Relaxed structures from a DFT study of one HF molecule in amorphous silicon oxycarbide with 9% C and no H (modelled as Si42C10O64)

They can include metastable forms, forms that only their symmetry keeps from distorting, and reference structures, such as a clean host or a free molecule. Many lattices were held, and may come from another functional. Learned potentials proposed many of the starting structures, and made any amorphous part.

A cell of the film with one added HF (10 C, 1 F, 1 H, 64 O and 42 Si atoms), relaxed in r2SCAN+rVV10:
118
Lattice="11.5211 0.0333 0.2848 0.0338 11.5168 0.5109 0.2905 0.5199 11.7174" pbc="T T T"
O 0.259 8.833 0.472
Si 11.063 0.725 0.599
Si 7.918 7.417 0.653
O 4.879 2.654 0.843
C 4.299 5.516 0.865
O 9.725 1.331 1.319
O 1.621 4.456 1.404
O 11.361 6.431 1.434
Si 0.413 3.328 1.494
O 6.972 4.504 1.503
O 2.716 1.253 1.584
Si 9.977 5.595 1.615
O 6.615 7.093 1.57
O 8.798 8.417 1.597
Si 5.887 5.7 1.868
O 10.469 4.093 1.95
Si 0.531 9.291 1.996
Si 3.989 2.145 2.093
Si 2.949 5.115 2.131
C 0.266 11.119 2.174
O 7.405 1.397 2.344
Si 1.492 0.654 2.518
O 1.992 8.843 2.527
Si 8.915 1.029 2.667
O 9.275 6.248 2.916
O 4.862 1.135 3.006
C 0.757 2.313 3.075
C 3.574 3.662 3.148
O 2.589 6.434 3.058
Si 9.213 7.881 3.098
F 5.942 9.924 3.348
O 5.545 5.6 3.447
Si 6.32 1.588 3.513
H 5.112 9.496 3.516
C 10.769 8.683 3.619
O 9.073 10.971 3.588
Si 2.45 7.903 3.77
Si 10.583 10.487 3.842
O 6.304 3.15 3.857
O 9.553 1.738 3.983
Si 2.093 3.192 4.09
Si 5.102 4.174 4.106
O 2.187 11.196 4.177
O 8.129 8.044 4.272
O 3.893 8.546 4.257
Si 10.895 2.359 4.619
O 1.404 4.552 4.679
O 6.807 0.825 4.814
O 10.437 3.85 5.097
O 2.559 2.19 5.295
Si 11.187 8.001 5.348
C 1.424 8.421 5.337
Si 1.356 10.341 5.311
O 11.306 10.826 5.271
O 11.015 6.384 5.412
O 5.898 7.756 5.63
O 5.048 4.297 5.715
Si 11.503 4.887 5.709
O 3.613 6.469 5.67
Si 4.332 7.948 5.722
Si 7.391 8.308 5.659
O 11.565 1.706 5.989
O 7.393 9.883 5.955
Si 1.554 1.354 6.257
O 4.978 10.872 6.411
Si 6.577 11.192 6.381
Si 4.174 5.268 6.627
O 10.336 8.584 6.639
O 8.058 7.561 6.931
C 1.932 11.059 6.879
O 0.267 4.551 6.997
O 2.957 4.411 7.206
Si 1.865 8.053 7.201
C 3.674 8.616 7.373
Si 3.714 10.552 7.382
O 1.837 1.764 7.808
O 5.009 6.055 7.766
O 1.641 6.56 7.81
Si 9.218 8.28 7.804
O 7.197 11.71 7.775
Si 1.575 4.929 7.874
O 0.872 8.951 8.185
Si 0.913 10.556 8.387
Si 4.643 7.45 8.529
O 8.692 9.64 8.529
O 3.972 11.569 8.677
Si 2.655 0.795 8.868
O 11.05 11.421 8.879
O 9.681 7.241 8.953
O 5.998 8.181 9.031
Si 7.828 10.933 9.039
O 1.569 4.193 9.299
O 10.448 2.414 9.516
Si 10.288 0.785 9.552
O 1.766 11 9.718
O 3.868 6.935 9.859
O 6.518 10.553 9.947
O 8.766 11.91 9.913
O 10.711 5.044 10.021
O 2.844 1.785 10.109
Si 10.263 6.584 10.31
Si 6.228 9.039 10.4
Si 2.199 3.261 10.474
Si 10.524 3.566 10.688
O 11.611 7.457 10.653
O 3.579 4.104 10.817
O 6.47 4.733 10.871
O 7.645 8.626 11.044
O 8.984 3.695 11.345
Si 3.982 7.381 11.423
O 4.952 8.723 11.375
C 0.582 2.947 11.535
O 10.932 11.903 11.518
Si 4.971 4.475 11.592
Si 7.931 4.888 11.719
Si 0.836 7.822 11.735
C 9.131 6.412 11.81
O 2.435 7.668 11.794

A cell of the film with one added HF (10 C, 1 F, 1 H, 64 O and 42 Si atoms), relaxed in r2SCAN+rVV10:
118
Lattice="11.5211 0.0333 0.2848 0.0338 11.5168 0.5109 0.2905 0.5199 11.7174" pbc="T T T"
O 0.257 8.833 0.476
Si 11.065 0.729 0.596
Si 7.919 7.418 0.648
O 4.876 2.653 0.847
C 4.3 5.513 0.87
O 9.727 1.336 1.317
O 1.621 4.457 1.411
O 11.357 6.436 1.447
Si 0.413 3.33 1.494
O 6.983 4.504 1.493
O 2.715 1.252 1.59
Si 9.973 5.595 1.613
O 6.613 7.09 1.56
O 8.781 8.421 1.608
O 10.467 4.095 1.949
Si 5.893 5.692 1.864
Si 0.532 9.292 1.998
Si 3.989 2.141 2.097
Si 2.951 5.118 2.137
C 0.263 11.121 2.175
O 7.41 1.408 2.338
Si 1.488 0.656 2.522
O 1.988 8.845 2.533
Si 8.921 1.038 2.665
O 9.265 6.245 2.917
O 4.878 1.121 2.991
C 0.755 2.316 3.077
O 2.594 6.435 3.062
Si 9.209 7.876 3.103
C 3.578 3.659 3.156
O 5.56 5.59 3.446
Si 6.328 1.592 3.51
C 10.761 8.684 3.619
O 9.068 10.976 3.585
Si 2.473 7.913 3.772
Si 10.581 10.489 3.84
O 6.306 3.142 3.884
O 9.552 1.74 3.986
Si 2.091 3.194 4.095
Si 5.104 4.173 4.116
O 2.182 11.202 4.182
O 8.115 8.043 4.28
O 3.907 8.533 4.266
Si 10.895 2.363 4.621
O 1.399 4.556 4.681
O 6.818 0.772 4.776
O 10.434 3.854 5.097
O 2.555 2.191 5.3
Si 11.192 8.003 5.339
C 1.423 8.422 5.336
Si 1.355 10.34 5.311
O 11.303 10.828 5.268
O 11.003 6.388 5.427
O 5.055 4.3 5.724
Si 11.5 4.89 5.714
O 3.605 6.456 5.688
O 5.903 7.69 5.663
Si 4.332 7.933 5.713
Si 7.382 8.271 5.677
O 11.562 1.707 5.99
O 7.349 9.846 5.966
Si 1.55 1.354 6.26
O 4.968 10.891 6.417
Si 6.566 11.184 6.386
Si 4.172 5.259 6.641
O 10.318 8.609 6.61
C 1.926 11.058 6.881
O 0.266 4.549 6.999
O 8.077 7.532 6.961
O 2.956 4.397 7.212
Si 1.867 8.049 7.197
C 3.677 8.613 7.372
Si 3.706 10.548 7.385
O 1.831 1.76 7.812
H 7.831 5.938 7.775
O 5.001 6.048 7.785
O 1.644 6.556 7.811
Si 9.249 8.31 7.809
O 7.203 11.72 7.762
Si 1.574 4.925 7.877
O 0.865 8.947 8.177
F 7.936 5.17 8.316
Si 0.908 10.552 8.387
Si 4.633 7.448 8.536
O 8.684 9.657 8.51
O 3.964 11.561 8.683
Si 2.648 0.79 8.873
O 11.042 11.413 8.88
O 9.732 7.293 8.958
O 6.002 8.167 9.032
Si 7.822 10.947 9.036
O 1.568 4.189 9.3
O 10.453 2.414 9.509
Si 10.287 0.788 9.55
O 1.757 10.995 9.72
O 3.856 6.946 9.868
O 6.51 10.551 9.93
O 8.761 11.913 9.916
O 10.721 5.051 10.018
O 2.839 1.78 10.113
Si 10.276 6.588 10.309
Si 6.23 9.036 10.394
Si 2.196 3.258 10.476
Si 10.521 3.572 10.676
O 11.632 7.447 10.663
O 3.574 4.101 10.822
O 6.457 4.732 10.875
O 7.652 8.644 11.043
O 8.986 3.698 11.336
Si 3.984 7.383 11.433
O 4.96 8.723 11.375
C 0.581 2.949 11.535
O 10.928 11.905 11.518
Si 4.966 4.474 11.594
Si 7.927 4.891 11.696
Si 0.842 7.82 11.748
C 9.134 6.418 11.802
O 2.441 7.673 11.817

A cell of the film with one added HF (10 C, 1 F, 1 H, 64 O and 42 Si atoms), relaxed in r2SCAN+rVV10:
118
Lattice="11.5211 0.0333 0.2848 0.0338 11.5168 0.5109 0.2905 0.5199 11.7174" pbc="T T T"
O 0.252 8.835 0.473
Si 11.063 0.729 0.6
Si 7.921 7.417 0.649
O 4.879 2.655 0.839
C 4.302 5.518 0.864
O 9.735 1.346 1.33
O 1.626 4.453 1.404
O 11.369 6.433 1.435
Si 0.416 3.331 1.492
O 6.977 4.507 1.507
O 2.711 1.257 1.584
Si 9.983 5.602 1.613
O 6.618 7.094 1.567
O 8.795 8.419 1.598
Si 5.888 5.702 1.872
O 10.473 4.099 1.958
Si 0.529 9.289 1.997
Si 3.99 2.142 2.089
Si 2.954 5.116 2.134
C 0.264 11.119 2.174
O 7.408 1.4 2.335
Si 1.49 0.652 2.518
O 1.985 8.841 2.526
Si 8.92 1.047 2.672
O 9.285 6.251 2.919
O 4.874 1.113 2.978
C 0.755 2.315 3.076
C 3.581 3.656 3.15
O 2.583 6.43 3.059
Si 9.207 7.883 3.102
O 5.536 5.6 3.446
Si 6.32 1.588 3.503
C 10.761 8.688 3.623
O 9.075 10.992 3.603
Si 2.468 7.91 3.767
Si 10.584 10.491 3.844
O 6.3 3.141 3.854
O 9.537 1.776 3.99
Si 2.102 3.185 4.09
Si 5.111 4.177 4.116
O 2.184 11.202 4.18
O 8.101 8.07 4.251
O 3.9 8.531 4.257
Si 10.9 2.364 4.617
O 1.4 4.541 4.68
O 6.809 0.791 4.782
O 10.424 3.872 5.098
H 8.762 4.581 5.091
O 2.559 2.185 5.297
F 7.981 5.048 5.341
Si 11.191 8.008 5.349
C 1.423 8.426 5.335
Si 1.357 10.341 5.312
O 11.306 10.838 5.271
O 11.019 6.387 5.413
O 5.895 7.686 5.641
O 5.03 4.276 5.72
Si 11.519 4.9 5.72
O 3.599 6.453 5.688
Si 4.332 7.93 5.703
Si 7.377 8.263 5.662
O 7.322 9.85 5.925
O 11.562 1.732 5.995
Si 1.553 1.357 6.262
O 4.956 10.908 6.412
Si 6.558 11.181 6.375
Si 4.175 5.257 6.638
O 10.34 8.591 6.638
O 8.067 7.566 6.941
C 1.922 11.062 6.883
O 0.269 4.549 7.002
O 2.956 4.401 7.221
Si 1.871 8.053 7.197
C 3.681 8.613 7.365
Si 3.705 10.549 7.384
O 1.833 1.766 7.813
O 5.006 6.042 7.781
O 1.637 6.561 7.81
Si 9.225 8.286 7.804
O 7.204 11.702 7.754
Si 1.578 4.931 7.883
O 0.876 8.95 8.187
Si 0.907 10.554 8.39
Si 4.644 7.447 8.525
O 8.699 9.648 8.524
O 3.962 11.559 8.687
Si 2.648 0.793 8.874
O 11.043 11.421 8.881
O 9.691 7.252 8.957
O 6.003 8.176 9.027
Si 7.829 10.936 9.029
O 1.562 4.197 9.308
O 10.448 2.418 9.514
Si 10.282 0.789 9.551
O 1.751 11.004 9.725
O 3.868 6.944 9.86
O 6.52 10.553 9.935
O 8.758 11.921 9.905
O 10.708 5.047 10.017
O 2.842 1.785 10.113
Si 10.268 6.588 10.31
Si 6.232 9.038 10.391
Si 2.201 3.263 10.476
Si 10.525 3.569 10.686
O 11.62 7.455 10.655
O 3.581 4.106 10.814
O 6.474 4.735 10.873
O 7.65 8.633 11.042
O 8.988 3.696 11.349
Si 3.986 7.386 11.424
O 4.961 8.726 11.373
C 0.583 2.949 11.536
O 10.915 11.91 11.522
Si 4.972 4.48 11.59
Si 7.933 4.89 11.721
Si 0.842 7.826 11.736
C 9.136 6.415 11.811
O 2.441 7.679 11.797

A cell of the film with one added HF (10 C, 1 F, 1 H, 64 O and 42 Si atoms), relaxed in r2SCAN+rVV10:
118
Lattice="11.5211 0.0333 0.2848 0.0338 11.5168 0.5109 0.2905 0.5199 11.7174" pbc="T T T"
O 0.253 8.833 0.469
Si 11.06 0.728 0.599
Si 7.92 7.413 0.646
O 4.885 2.649 0.838
C 4.3 5.51 0.858
O 9.73 1.341 1.331
O 1.621 4.453 1.401
O 11.359 6.435 1.439
Si 0.413 3.328 1.494
O 6.976 4.507 1.503
O 2.725 1.245 1.59
Si 9.976 5.598 1.621
O 6.614 7.094 1.559
O 8.789 8.423 1.593
Si 5.885 5.701 1.862
O 10.47 4.097 1.958
Si 0.529 9.289 1.994
Si 3.997 2.141 2.09
Si 2.95 5.114 2.126
C 0.264 11.118 2.173
O 7.415 1.396 2.362
Si 1.495 0.65 2.519
O 1.984 8.838 2.523
Si 8.929 1.034 2.68
O 9.266 6.256 2.919
O 4.886 1.131 2.998
C 0.761 2.311 3.074
C 3.581 3.659 3.144
O 2.585 6.429 3.052
Si 9.205 7.889 3.096
O 5.543 5.609 3.441
Si 6.329 1.614 3.522
C 10.761 8.682 3.619
O 9.072 10.972 3.592
Si 2.464 7.905 3.763
Si 10.585 10.486 3.843
O 6.314 3.172 3.854
O 9.56 1.731 4.002
Si 2.101 3.188 4.088
Si 5.101 4.187 4.107
O 2.182 11.194 4.18
O 8.098 8.086 4.251
O 3.894 8.526 4.254
Si 10.909 2.357 4.626
O 1.409 4.547 4.68
O 6.795 0.839 4.83
O 10.442 3.847 5.101
O 2.573 2.181 5.286
Si 11.191 7.997 5.345
C 1.421 8.417 5.334
Si 1.356 10.333 5.312
O 11.304 10.825 5.272
O 11.013 6.38 5.414
O 5.898 7.736 5.639
O 5.058 4.29 5.713
Si 11.511 4.885 5.711
O 3.619 6.443 5.686
Si 4.326 7.928 5.7
Si 7.379 8.306 5.661
O 7.351 9.892 5.948
O 11.582 1.707 5.995
Si 1.574 1.35 6.257
O 4.946 10.892 6.402
Si 6.538 11.198 6.383
Si 4.19 5.247 6.646
O 10.339 8.588 6.635
O 8.065 7.571 6.924
C 1.928 11.052 6.881
O 0.273 4.546 6.996
O 2.964 4.4 7.218
Si 1.866 8.044 7.197
C 3.675 8.602 7.362
Si 3.698 10.526 7.382
O 1.871 1.758 7.804
O 5.024 6.046 7.779
O 1.638 6.554 7.814
Si 9.223 8.289 7.799
O 7.123 11.735 7.803
Si 1.581 4.922 7.876
H 6.034 1.691 7.961
O 0.875 8.948 8.186
F 5.512 2.419 8.256
Si 0.913 10.553 8.39
Si 4.644 7.446 8.522
O 8.677 9.663 8.495
O 3.974 11.513 8.694
Si 2.675 0.786 8.873
O 11.044 11.414 8.882
O 9.674 7.266 8.964
O 5.994 8.196 9.022
Si 7.82 10.934 9.046
O 1.562 4.182 9.3
Si 10.289 0.792 9.546
O 10.454 2.419 9.508
O 1.757 11.007 9.722
O 3.87 6.941 9.856
O 8.759 11.933 9.887
O 10.706 5.049 10.01
O 6.524 10.557 9.967
O 2.84 1.769 10.123
Si 10.263 6.588 10.311
Si 6.225 9.034 10.4
Si 2.203 3.252 10.471
Si 10.529 3.571 10.682
O 11.613 7.455 10.654
O 3.576 4.1 10.817
O 6.475 4.735 10.87
O 7.649 8.621 11.033
O 8.99 3.695 11.344
Si 3.981 7.377 11.422
O 4.955 8.719 11.378
C 0.581 2.947 11.534
O 10.907 11.909 11.522
Si 4.974 4.468 11.58
Si 7.933 4.887 11.717
Si 0.837 7.822 11.737
C 9.135 6.411 11.812
O 2.435 7.668 11.793

A cell of the film with one added HF (10 C, 1 F, 1 H, 64 O and 42 Si atoms), relaxed in r2SCAN+rVV10:
118
Lattice="11.5211 0.0333 0.2848 0.0338 11.5168 0.5109 0.2905 0.5199 11.7174" pbc="T T T"
O 0.325 8.799 0.451
Si 11.028 0.722 0.589
Si 7.908 7.406 0.659
O 4.868 2.623 0.847
C 4.309 5.481 0.903
O 9.697 1.33 1.319
O 1.595 4.446 1.418
Si 0.382 3.328 1.496
O 6.977 4.484 1.528
O 11.314 6.442 1.479
O 2.691 1.249 1.582
Si 9.94 5.591 1.639
O 6.622 7.069 1.592
O 8.777 8.416 1.606
Si 5.887 5.678 1.896
O 10.438 4.089 1.965
Si 0.521 9.272 1.988
Si 3.968 2.132 2.097
Si 2.93 5.116 2.135
C 0.24 11.107 2.153
O 7.371 1.392 2.352
Si 1.461 0.65 2.507
O 1.971 8.84 2.544
Si 8.886 1.034 2.666
O 9.227 6.242 2.938
O 4.845 1.113 3.006
C 0.722 2.308 3.066
O 2.573 6.424 3.078
Si 9.181 7.877 3.111
C 3.553 3.652 3.15
Si 6.293 1.586 3.528
O 5.543 5.584 3.476
C 10.741 8.678 3.615
O 9.045 10.974 3.583
Si 2.45 7.904 3.783
Si 10.557 10.482 3.823
O 6.273 3.138 3.894
O 9.511 1.752 3.98
Si 2.064 3.193 4.075
Si 5.069 4.167 4.129
O 2.155 11.201 4.17
O 8.087 8.072 4.277
O 3.876 8.538 4.275
Si 10.857 2.375 4.603
O 1.373 4.544 4.681
O 6.778 0.791 4.811
O 10.406 3.865 5.09
O 2.536 2.183 5.269
C 1.393 8.433 5.345
Si 1.323 10.343 5.297
O 11.273 10.833 5.253
O 10.99 6.392 5.416
Si 11.164 8.008 5.351
O 5.871 7.689 5.65
O 5.001 4.284 5.737
Si 11.477 4.894 5.711
O 3.567 6.459 5.689
Si 4.305 7.934 5.719
Si 7.348 8.277 5.681
O 11.523 1.717 5.97
O 7.283 9.858 5.955
Si 1.513 1.374 6.222
O 4.908 10.919 6.433
Si 6.512 11.186 6.402
Si 4.137 5.269 6.646
O 10.303 8.598 6.638
O 8.043 7.555 6.95
C 1.877 11.082 6.87
O 0.235 4.568 7.002
O 2.916 4.422 7.232
Si 1.83 8.076 7.213
C 3.645 8.614 7.376
Si 3.656 10.543 7.397
O 1.778 1.832 7.763
O 4.975 6.059 7.779
O 1.591 6.588 7.828
Si 9.198 8.29 7.817
O 7.135 11.696 7.795
Si 1.535 4.957 7.888
O 0.82 8.997 8.184
Si 0.803 10.605 8.32
O 8.649 9.648 8.532
Si 4.598 7.444 8.563
O 3.876 11.578 8.694
Si 2.592 0.89 8.822
O 10.942 11.453 8.835
O 9.688 7.276 8.977
O 5.957 8.184 9.051
Si 7.768 10.922 9.062
O 1.535 4.24 9.324
Si 10.214 0.798 9.549
O 10.401 2.42 9.51
O 1.606 11.145 9.693
O 3.892 6.862 9.905
O 8.693 11.916 9.934
O 10.66 5.037 9.999
O 6.471 10.532 9.981
O 2.807 1.833 10.083
F 2.923 9.242 10.128
H 2.359 10.05 10.146
Si 10.258 6.581 10.323
Si 6.208 9.007 10.435
Si 2.166 3.302 10.491
Si 10.49 3.568 10.685
O 11.638 7.399 10.68
O 3.553 4.11 10.852
O 6.456 4.721 10.891
O 7.653 8.622 11.045
O 8.962 3.685 11.358
C 0.546 2.952 11.532
Si 3.984 7.335 11.463
O 5.014 8.629 11.474
O 10.875 11.905 11.507
Si 4.959 4.463 11.617
Si 7.915 4.88 11.735
C 9.12 6.404 11.821
Si 0.86 7.759 11.769
O 2.434 7.48 11.925

A cell of the film with one added HF (10 C, 1 F, 1 H, 64 O and 42 Si atoms), relaxed in r2SCAN+rVV10:
118
Lattice="11.5211 0.0333 0.2848 0.0338 11.5168 0.5109 0.2905 0.5199 11.7174" pbc="T T T"
O 0.277 8.804 0.457
Si 11.104 0.746 0.591
Si 7.965 7.417 0.63
O 4.92 2.651 0.837
C 4.352 5.511 0.863
O 9.766 1.344 1.315
O 1.667 4.459 1.396
Si 0.456 3.334 1.49
O 7.026 4.5 1.503
O 11.401 6.444 1.487
O 2.757 1.248 1.581
Si 10.013 5.598 1.629
O 6.675 7.085 1.573
O 8.815 8.428 1.6
Si 5.94 5.697 1.869
O 10.513 4.098 1.959
Si 0.552 9.282 1.999
Si 4.031 2.14 2.087
Si 2.997 5.115 2.129
C 0.296 11.115 2.157
O 7.445 1.416 2.34
Si 1.528 0.65 2.509
O 2.007 8.825 2.512
Si 8.956 1.045 2.66
O 9.293 6.25 2.922
O 4.918 1.124 2.986
C 0.795 2.31 3.066
C 3.617 3.655 3.147
O 2.632 6.429 3.055
Si 9.222 7.882 3.101
O 5.59 5.595 3.446
Si 6.363 1.6 3.514
C 10.782 8.688 3.611
O 9.098 10.982 3.572
Si 2.501 7.906 3.762
Si 10.607 10.493 3.834
O 6.342 3.152 3.879
O 9.59 1.741 3.981
Si 2.132 3.187 4.086
Si 5.137 4.178 4.115
O 2.215 11.192 4.167
O 8.127 8.058 4.266
O 3.93 8.535 4.252
Si 10.934 2.364 4.611
O 1.438 4.547 4.672
O 6.843 0.796 4.792
O 10.471 3.855 5.082
O 2.595 2.182 5.289
Si 11.218 8.002 5.337
C 1.449 8.424 5.322
Si 1.384 10.339 5.302
O 11.333 10.835 5.257
O 11.047 6.385 5.4
O 5.08 4.301 5.722
Si 11.538 4.889 5.7
O 3.631 6.458 5.677
O 5.925 7.696 5.654
Si 4.358 7.937 5.701
Si 7.407 8.278 5.677
O 7.355 9.861 5.93
O 11.6 1.714 5.981
Si 1.585 1.352 6.252
O 4.98 10.903 6.406
Si 6.581 11.188 6.383
Si 4.194 5.264 6.635
O 10.365 8.595 6.62
O 8.107 7.553 6.939
C 1.952 11.057 6.873
O 0.293 4.55 6.988
O 2.978 4.397 7.2
Si 1.886 8.053 7.185
C 3.692 8.614 7.356
Si 3.727 10.545 7.377
O 1.871 1.761 7.803
O 5.01 6.047 7.792
O 1.668 6.558 7.795
Si 9.266 8.291 7.805
O 7.205 11.705 7.771
Si 1.6 4.928 7.867
O 0.89 8.947 8.176
Si 0.925 10.554 8.373
Si 4.642 7.457 8.526
O 8.702 9.653 8.485
O 3.985 11.543 8.688
O 11.081 11.453 8.843
Si 2.671 0.785 8.868
O 9.768 7.274 8.957
O 5.993 8.209 9.008
Si 7.861 10.938 9.033
O 1.601 4.201 9.298
O 8.756 0.431 9.368
Si 10.316 0.791 9.529
O 10.489 2.418 9.504
O 1.766 10.997 9.715
O 3.874 6.962 9.871
O 10.72 5.035 9.978
O 6.572 10.556 9.969
O 2.866 1.78 10.106
Si 10.332 6.585 10.305
Si 6.247 9.039 10.386
Si 2.239 3.266 10.466
Si 10.558 3.571 10.67
O 11.757 7.327 10.67
O 3.626 4.101 10.806
F 10.151 9.529 10.808
O 6.518 4.735 10.87
O 7.638 8.554 11.014
O 9.027 3.693 11.345
Si 4.033 7.386 11.437
O 4.981 8.738 11.378
C 0.622 2.96 11.529
H 10.776 9.759 11.495
O 10.972 11.926 11.506
Si 5.017 4.474 11.585
Si 7.981 4.892 11.716
C 9.195 6.416 11.809
Si 0.909 7.764 11.76
O 2.501 7.679 11.864

A cell of the film with one added HF (10 C, 1 F, 1 H, 64 O and 42 Si atoms), relaxed in r2SCAN+rVV10:
118
Lattice="12.1767 0.158 0.2167 0.1586 11.6059 -0.4266 0.2166 -0.4225 12.1184" pbc="T T T"
Si 0.814 10.441 -0.295
Si 2.368 4.037 0.132
O 7.174 9.514 0.175
Si 4.47 6.003 0.274
C 4.896 7.83 0.522
C 3.713 2.785 0.559
Si 3.107 8.576 0.646
Si 11.928 4.822 0.839
Si 5.444 3.28 0.929
O 3.467 0.13 1.027
O 10.75 5.896 1.024
O 6.432 1.965 1.056
C 11.383 3.048 1.13
C 1.684 7.433 1.108
Si 9.441 2.855 1.235
O 0.533 10.099 1.29
C 8.332 4.495 1.389
Si 7.708 9.886 1.629
C 1.283 4.513 1.684
O 7.566 11.449 1.689
Si 3.148 1.531 1.789
O 3.798 5.738 1.822
O 3.142 9.619 1.89
Si 9.541 5.656 2.021
Si 0.572 8.616 1.992
O 9.257 9.664 2.018
O 1.584 1.727 2.189
O 11.283 8.14 2.221
Si 2.218 6.03 2.278
Si 5.74 7.74 2.3
H 11.972 11.527 2.318
Si 7.281 1.394 2.355
Si 0.502 2.936 2.397
O 8.931 7.079 2.413
O 8.754 2.063 2.5
O 5.702 3.874 2.45
O 6.392 6.299 2.579
O 6.897 8.85 2.562
Si 7.002 4.792 2.722
Si 9.809 8.379 2.79
O 5.235 10.841 2.982
F 11.293 0.643 3.087
O 3.932 1.561 3.208
Si 4.062 9.738 3.197
O 10.196 4.919 3.324
O 4.637 8.227 3.414
O 0.943 8.842 3.553
O 6.483 1.498 3.778
O 2.02 6.519 3.852
Si 5.078 0.752 4.021
O 12.239 3.138 4.181
O 7.71 4.556 4.175
O 9.794 8.439 4.399
O 3.155 10.312 4.375
Si 9.272 4.616 4.639
Si 1.135 7.672 4.665
O 9.829 3.235 5.276
O 11.899 7.129 5.265
O 9.518 5.935 5.546
Si 10.306 7.363 5.498
Si 3.476 11.399 5.538
O 4.701 0.565 5.601
Si 11.421 2.978 5.577
O 2.153 0.904 5.959
O 1.709 8.425 5.998
O 11.761 1.585 6.352
O 11.788 4.138 6.662
O 9.97 8.027 6.913
O 3.348 10.453 6.862
O 0.811 10.896 6.939
Si 0.876 0.875 6.962
Si 1.906 9.669 7.053
Si 11.14 4.528 8.104
O 1.331 1.823 8.204
O 9.588 4.011 8.25
O 11.29 6.134 8.216
Si 10.337 7.425 8.355
O 1.858 9.052 8.541
O 2.354 4.341 8.805
O 7.046 3.337 9.128
O 11.039 8.689 9.074
Si 1.324 3.111 9.226
O 4.959 4.917 9.166
O 9.024 6.897 9.152
O 3.362 6.965 9.216
O 11.985 3.842 9.294
Si 8.66 3.256 9.351
O 9.135 1.703 9.463
Si 3.433 5.339 9.541
Si 2.318 8.122 9.763
O 4.652 2.459 9.962
Si 5.705 3.718 9.979
O 9.89 10.933 10.094
O 6.876 7.854 10.222
O 1.148 7.167 10.394
Si 10.568 9.488 10.395
O 3.605 0.143 10.588
Si 8.413 7.404 10.557
Si 9.889 0.931 10.671
O 11.472 1.302 10.666
O 8.861 3.973 10.79
Si 3.554 1.728 10.928
C 1.809 2.459 10.918
O 5.3 9.816 11.004
O 9.491 8.505 11.095
C 2.664 9.204 11.28
O 11.88 9.686 11.289
Si 3.9 10.57 11.266
O 0.51 4.939 11.362
C 3.181 5.2 11.368
Si 6.116 8.517 11.499
Si 0.362 1.471 11.641
Si 1.576 6.155 11.596
O 8.231 6.276 11.708
C 6.059 4.26 11.792
Si 7.908 4.687 11.91
O 0.949 0.016 12.114
O 9.285 1.476 12.075

A cell of the film with one added HF (10 C, 1 F, 1 H, 64 O and 42 Si atoms), relaxed in r2SCAN+rVV10:
118
Lattice="12.1767 0.158 0.2167 0.1586 11.6059 -0.4266 0.2166 -0.4225 12.1184" pbc="T T T"
Si 0.799 10.443 -0.278
Si 2.372 4.034 0.123
O 7.144 9.578 0.16
Si 4.47 6.007 0.27
C 3.717 2.775 0.549
C 4.899 7.831 0.514
Si 3.104 8.586 0.643
Si 11.934 4.817 0.844
Si 5.436 3.29 0.931
O 3.491 0.126 1.004
O 10.751 5.886 1.021
O 6.448 1.957 1.087
C 11.389 3.037 1.137
C 1.69 7.433 1.116
Si 9.448 2.863 1.23
O 0.528 10.082 1.279
C 8.335 4.489 1.387
Si 7.711 9.887 1.615
C 1.292 4.515 1.688
O 7.593 11.455 1.727
Si 3.151 1.516 1.775
O 3.805 5.735 1.822
O 3.164 9.629 1.887
Si 9.546 5.651 2.022
Si 0.57 8.63 1.992
O 9.261 9.648 1.989
O 1.588 1.721 2.19
O 11.291 8.119 2.241
Si 2.226 6.037 2.281
Si 5.741 7.737 2.284
Si 7.307 1.395 2.409
Si 0.523 2.945 2.393
O 8.934 7.07 2.42
O 8.785 2.059 2.513
O 5.713 3.861 2.453
O 6.905 8.842 2.538
O 6.393 6.294 2.565
Si 7.006 4.795 2.719
Si 9.813 8.375 2.784
O 5.254 10.842 3.003
O 3.946 1.555 3.19
Si 4.075 9.737 3.2
O 10.199 4.908 3.324
O 4.65 8.225 3.41
O 0.956 8.844 3.553
O 6.487 1.508 3.81
O 2.021 6.515 3.857
Si 5.075 0.755 4.033
O 12.21 3.073 4.165
O 7.71 4.557 4.171
O 9.782 8.453 4.394
O 3.17 10.305 4.38
Si 9.272 4.624 4.641
Si 1.135 7.676 4.662
O 9.821 3.24 5.283
O 11.892 7.14 5.258
O 9.515 5.947 5.537
Si 10.3 7.378 5.493
Si 3.462 11.399 5.541
O 4.68 0.584 5.608
Si 11.412 2.976 5.585
O 2.128 0.894 5.95
O 1.702 8.426 6.001
O 11.742 1.582 6.36
O 11.794 4.144 6.651
O 9.96 8.035 6.91
O 3.331 10.461 6.87
O 0.794 10.895 6.947
Si 0.861 0.871 6.968
Si 1.893 9.668 7.06
Si 11.142 4.541 8.096
O 1.323 1.828 8.2
O 9.588 4.035 8.239
O 11.297 6.147 8.198
Si 10.336 7.432 8.351
O 1.844 9.048 8.543
O 2.357 4.345 8.803
O 7.049 3.354 9.11
O 11.03 8.696 9.072
Si 1.324 3.117 9.223
O 4.966 4.932 9.171
O 9.034 6.889 9.155
O 3.354 6.968 9.221
Si 8.661 3.265 9.336
O 11.987 3.854 9.286
O 9.172 1.728 9.436
Si 3.435 5.343 9.541
Si 2.307 8.123 9.769
O 4.616 2.488 9.934
Si 5.705 3.712 9.965
O 9.876 10.939 10.086
O 6.884 7.845 10.226
O 1.141 7.163 10.401
Si 10.558 9.499 10.393
O 3.583 0.142 10.567
Si 8.419 7.399 10.556
Si 9.871 0.936 10.659
O 11.46 1.301 10.674
F 6.824 0.653 10.834
O 8.86 3.974 10.782
Si 3.553 1.726 10.907
C 1.806 2.46 10.914
O 5.271 9.79 10.957
O 9.483 8.511 11.098
Si 3.888 10.565 11.238
C 2.652 9.206 11.279
O 11.872 9.707 11.276
O 0.518 4.933 11.37
C 3.182 5.199 11.369
Si 6.11 8.524 11.482
Si 0.363 1.462 11.633
Si 1.579 6.157 11.604
O 8.237 6.275 11.715
H 6.878 0.819 11.775
C 6.063 4.251 11.789
Si 7.911 4.685 11.905
O 0.96 0.019 12.109
O 9.276 1.483 12.076
